Relaxed structures: LaFe2PN

In LaFe2PN, a fraction x of the P atoms was replaced by As. Every composition used one cell of 10 atoms with 2 of these sites, and the atoms and the lattice relaxed.

LaFe2PN (Cmcm), relaxed in HSE06:
{"group": "Cmcm", "cell": {"a": 3.78, "b": 10.444, "c": 6.654}, "sites": [["Fe", "8f", 0, 0.1631, 0.5532], ["La", "4c", 0, 0.4467, 0.75], ["N", "4a", 0, 0, 0], ["P", "4c", 0, 0.2727, 0.25]]}

La2Fe4AsPN2 (Amm2), spin-polarized, relaxed in PBEsol (doubtful: it relaxed to a cell whose proportions differ from the given one's by over 8%):
{"group": "Amm2", "cell": {"a": 6.766, "b": 3.781, "c": 10.569}, "sites": [["As", "2b", 0.5, 0, 0.7261], ["Fe", "4c", 0.1874, 0, 0.8372], ["Fe", "4c", 0.2966, 0, 0.1639], ["La", "2a", 0, 0, 0.5511], ["La", "2b", 0.5, 0, 0.4489], ["N", "4c", 0.2488, 0, 0.9995], ["P", "2a", 0, 0, 0.2728]]}

La2Fe4AsPN2 (Amm2), spin-polarized, relaxed in HSE06:
{"group": "Amm2", "cell": {"a": 7.549, "b": 3.704, "c": 11.23}, "sites": [["As", "2b", 0.5, 0, 0.738], ["Fe", "4c", 0.1916, 0, 0.8286], ["Fe", "4c", 0.2939, 0, 0.1714], ["La", "2a", 0, 0, 0.5337], ["La", "2b", 0.5, 0, 0.4657], ["N", "4c", 0.2488, 0, 0.9997], ["P", "2a", 0, 0, 0.263]]}

LaFe2AsN (Cmcm), relaxed in r2SCAN:
{"group": "Cmcm", "cell": {"a": 3.871, "b": 10.764, "c": 6.864}, "sites": [["As", "4c", 0, 0.2734, 0.25], ["Fe", "8f", 0, 0.1591, 0.5545], ["La", "4c", 0, 0.4479, 0.75], ["N", "4a", 0, 0, 0]]}
